Relaxed crystal structures

SrCdGa4O8 (Imm2), relaxed in r2SCAN:
{"group": "Imm2", "cell": {"a": 8.003, "b": 9.075, "c": 5.11}, "sites": [["Sr", "2a", 0, 0, 0], ["Cd", "2b", 0, 0.5, 0.4367], ["Ga", "8e", 0.2131, 0.3343, 0.9629], ["O", "4c", 0.1799, 0, 0.5807], ["O", "4d", 0, 0.327, 0.0965], ["O", "8e", 0.2094, 0.3407, 0.6019]]}

SrGa2Ge2O8 (P21/c), relaxed in r2SCAN:
{"group": "P2_1/a", "cell": {"a": 9.217, "b": 9.695, "c": 8.587, "beta": 90.49}, "sites": [["Sr", "4e", 0.3852, 0.0869, 0.2499], ["Ga", "4e", 0.2652, 0.4239, 0.0671], ["Ga", "4e", 0.0534, 0.1933, 0.5689], ["Ge", "4e", 0.0577, 0.1985, 0.9413], ["Ge", "4e", 0.2573, 0.4203, 0.4384], ["O", "4e", 0.1948, 0.0917, 0.0195], ["O", "4e", 0.1912, 0.0789, 0.4828], ["O", "4e", 0.1172, 0.3704, 0.9334], ["O", "4e", 0.1183, 0.3729, 0.5667], ["O", "4e", 0.4156, 0.3021, 0.0756], ["O", "4e", 0.3999, 0.3025, 0.4305], ["O", "4e", 0.0032, 0.1343, 0.7615], ["O", "4e", 0.1709, 0.4253, 0.2554]]}

Sr2Ga2SiO7 (P21), relaxed in r2SCAN:
{"group": "P2_1", "cell": {"a": 7.98, "b": 7.972, "c": 5.315, "beta": 89.67}, "sites": [["Sr", "2a", 0.0956, 0.163, 0.4999], ["Sr", "2a", 0.4221, 0.8413, 0.5169], ["Ga", "2a", 0.7557, -0.0024, 0.0018], ["Ga", "2a", 0.607, 0.6391, 0.9714], ["Si", "2a", 0.8911, 0.3552, 0.9514], ["O", "2a", 0.7513, 0.4805, 0.8287], ["O", "2a", 0.8952, 0.3562, 0.2523], ["O", "2a", 0.6133, 0.6392, 0.306], ["O", "2a", 0.85, 0.1726, 0.8194], ["O", "2a", 0.0669, 0.4142, 0.8098], ["O", "2a", 0.6811, 0.8288, 0.7986], ["O", "2a", 0.413, 0.5806, 0.8016]]}

SrGa2GeSiO8 (P21/c), relaxed in r2SCAN:
{"group": "P2_1/a", "cell": {"a": 9.188, "b": 9.568, "c": 8.479, "beta": 89.9}, "sites": [["Sr", "4e", 0.3897, 0.0881, 0.2457], ["Ga", "4e", 0.2731, 0.4222, 0.0633], ["Ga", "4e", 0.0524, 0.1945, 0.5751], ["Si", "4e", 0.065, 0.1983, 0.9453], ["Ge", "4e", 0.258, 0.4207, 0.44], ["O", "4e", 0.1922, 0.0962, 0.0177], ["O", "4e", 0.1872, 0.0797, 0.48], ["O", "4e", 0.1234, 0.3598, 0.9362], ["O", "4e", 0.1161, 0.3765, 0.5695], ["O", "4e", 0.4276, 0.3031, 0.068], ["O", "4e", 0.3994, 0.2995, 0.436], ["O", "4e", 0.0147, 0.14, 0.775], ["O", "4e", 0.1759, 0.4239, 0.2536]]}

SrGa2GeSiO8 (P21/c), relaxed in r2SCAN:
{"group": "P2_1/a", "cell": {"a": 8.994, "b": 9.63, "c": 8.55, "beta": 91.3}, "sites": [["Sr", "4e", 0.3811, 0.0856, 0.2556], ["Ga", "4e", 0.2627, 0.4267, 0.074], ["Ga", "4e", 0.0529, 0.1897, 0.5675], ["Ge", "4e", 0.0529, 0.2015, 0.9409], ["Si", "4e", 0.2546, 0.4181, 0.4379], ["O", "4e", 0.1961, 0.0939, 0.0146], ["O", "4e", 0.1931, 0.0681, 0.4934], ["O", "4e", 0.1128, 0.3745, 0.9346], ["O", "4e", 0.1245, 0.3687, 0.5565], ["O", "4e", 0.4154, 0.3025, 0.0823], ["O", "4e", 0.3922, 0.3094, 0.4304], ["O", "4e", -0.009, 0.1407, 0.7602], ["O", "4e", 0.1733, 0.4261, 0.265]]}

SrGa2GeSiO8 (C2/c), relaxed in r2SCAN:
{"group": "I2/c", "cell": {"a": 8.583, "b": 13.316, "c": 14.634, "beta": 115.27}, "sites": [["Sr", "8f", 0.2657, 0.9986, 0.0677], ["Ge", "8f", 0.0017, 0.1753, 0.1051], ["Ga", "8f", 0.003, 0.1763, 0.6225], ["Ga", "8f", 0.6877, 0.1182, 0.1694], ["Si", "8f", 0.6798, 0.1128, 0.6724], ["O", "8f", 0.0057, 0.1214, -0.004], ["O", "8f", 0.5807, 0.9956, 0.1434], ["O", "8f", 0.8137, 0.1174, 0.0962], ["O", "8f", 0.8007, 0.1243, 0.6129], ["O", "8f", -0.0064, 0.3042, 0.1147], ["O", "8f", 0.0175, 0.3106, 0.6337], ["O", "8f", 0.1958, 0.1251, 0.1938], ["O", "8f", 0.2051, 0.1143, 0.7058]]}

BaGa2GeSiO8 (C2/c), no spin, relaxed in r2SCAN:
{"group": "I2/c", "cell": {"a": 8.829, "b": 13.392, "c": 14.826, "beta": 114.94}, "sites": [["Ba", "8f", 0.28, 1.0008, 0.0656], ["Ge", "8f", 0.0056, 0.182, 0.1049], ["Ga", "8f", 0.0068, 0.1821, 0.6222], ["Ga", "8f", 0.7021, 0.1207, 0.1738], ["Si", "8f", 0.6939, 0.1145, 0.6739], ["O", "8f", 0.0033, 0.1297, -0.0044], ["O", "8f", 0.6091, 0.9961, 0.1443], ["O", "8f", 0.8257, 0.1267, 0.1024], ["O", "8f", 0.8086, 0.1343, 0.6143], ["O", "8f", 0.0039, 0.3108, 0.1154], ["O", "8f", 0.0275, 0.3158, 0.6351], ["O", "8f", 0.1947, 0.1324, 0.1919], ["O", "8f", 0.1975, 0.1178, 0.7064]]}

SrGa2GeSiO8 (P-1), relaxed in r2SCAN:
{"group": "P-1", "cell": {"a": 8.577, "b": 9.538, "c": 9.381, "alpha": 90.58, "beta": 83.7, "gamma": 97.76}, "sites": [["Sr", "2i", 0.1932, 0.9234, 0.0741], ["Sr", "2i", 0.7011, 0.4427, 0.5699], ["Ge", "2i", 0.8992, 0.0683, 0.2732], ["Ge", "2i", 0.3944, 0.2123, 0.4268], ["Ga", "2i", 0.3834, 0.5513, 0.7927], ["Ga", "2i", 0.8769, 0.6942, 0.9421], ["Ga", "2i", 0.5241, 0.9486, 0.2799], ["Ga", "2i", 0.0151, 0.207, 0.5493], ["Si", "2i", 0.0125, 0.4402, 0.778], ["Si", "2i", 0.5006, 0.7045, 0.0611], ["O", "2i", 0.0178, 0.1284, 0.1142], ["O", "2i", 0.5072, 0.3767, 0.3776], ["O", "2i", 0.4393, 0.8469, 0.1332], ["O", "2i", 0.9354, 0.3544, 0.6448], ["O", "2i", 0.7223, 0.0183, 0.199], ["O", "2i", 0.2131, 0.2745, 0.4696], ["O", "2i", 0.1937, 0.5044, 0.7215], ["O", "2i", 0.6791, 0.739, 0.9839], ["O", "2i", 0.8721, 0.1784, 0.4178], ["O", "2i", 0.3854, 0.0796, 0.2993], ["O", "2i", 0.3708, 0.6601, 0.9495], ["O", "2i", 0.8949, 0.5592, 0.808], ["O", "2i", 0.0023, 0.9297, 0.3132], ["O", "2i", 0.4942, 0.1732, 0.5704], ["O", "2i", 0.5078, 0.411, 0.81], ["O", "2i", 0.9941, 0.6711, 0.0908]]}
